Relaxed surfaces of InSb4Cd6I3 (Fm-3m)

Miller indices refer to the conventional cell with roughly a = 17.0 Å. A slab's termination, or an adsorbate's site, needn't be the most stable one. Unless it was free, the lattice is the bulk crystal's, which may come from another functional.

A (111) slab (24 Cd, 12 I, 4 In and 16 Sb atoms), relaxed in r2SCAN+rVV10 with the first 34 atoms held:
56
Lattice="12.3003 0 0 -6.1502 10.6524 0 0 0 33.9069" pbc="T T F"
Cd -1.994 3.551 11.932
Cd 1.994 3.551 11.932
Cd -4.072 7.15 11.932
Cd 4.072 7.15 11.932
Cd -2.078 10.604 11.932
Cd 2.078 10.604 11.932
Sb 2.278 1.315 13.512
Sb 10.022 1.315 13.512
Sb 6.15 8.021 13.512
In 0 0 14.443
I 6.15 0.021 14.427
I 3.094 5.315 14.427
I 9.207 5.315 14.427
Cd 4.072 2.351 15.326
Cd 8.228 2.351 15.326
Cd 6.15 5.951 15.326
Sb 6.15 3.551 16.674
Sb 0 0 17.233
Cd 2.078 1.2 18.581
Cd 10.222 1.2 18.581
Cd 6.15 8.253 18.581
I 0 3.529 19.479
In 6.15 3.551 19.464
I -3.094 8.888 19.479
I 3.094 8.888 19.479
Sb 3.872 2.235 20.394
Sb 8.429 2.235 20.394
Sb 6.15 6.182 20.394
Cd 4.156 0 21.975
Cd 8.144 0 21.975
Cd -2.078 3.6 21.975
Cd 2.078 3.6 21.975
Cd -4.072 7.053 21.975
Cd 4.072 7.053 21.975
Sb 6.15 3.551 6.811
Cd 6.15 1.395 8.499
Cd 4.283 4.629 8.499
Cd 8.017 4.629 8.499
I 3.034 1.752 9.468
I 9.266 1.752 9.468
I 6.15 7.149 9.468
In 0 7.102 10.034
Sb -2.381 5.727 10.282
Sb 2.381 5.727 10.282
Sb 0 9.851 10.282
Sb 0 4.352 23.625
Sb -2.381 8.476 23.625
Sb 2.381 8.476 23.625
In 0 7.102 23.873
I 3.116 1.799 24.439
I 9.184 1.799 24.439
I 6.15 7.054 24.439
Cd 0 2.156 25.408
Cd -4.283 9.574 25.408
Cd 4.283 9.574 25.408
Sb 0 0 27.096
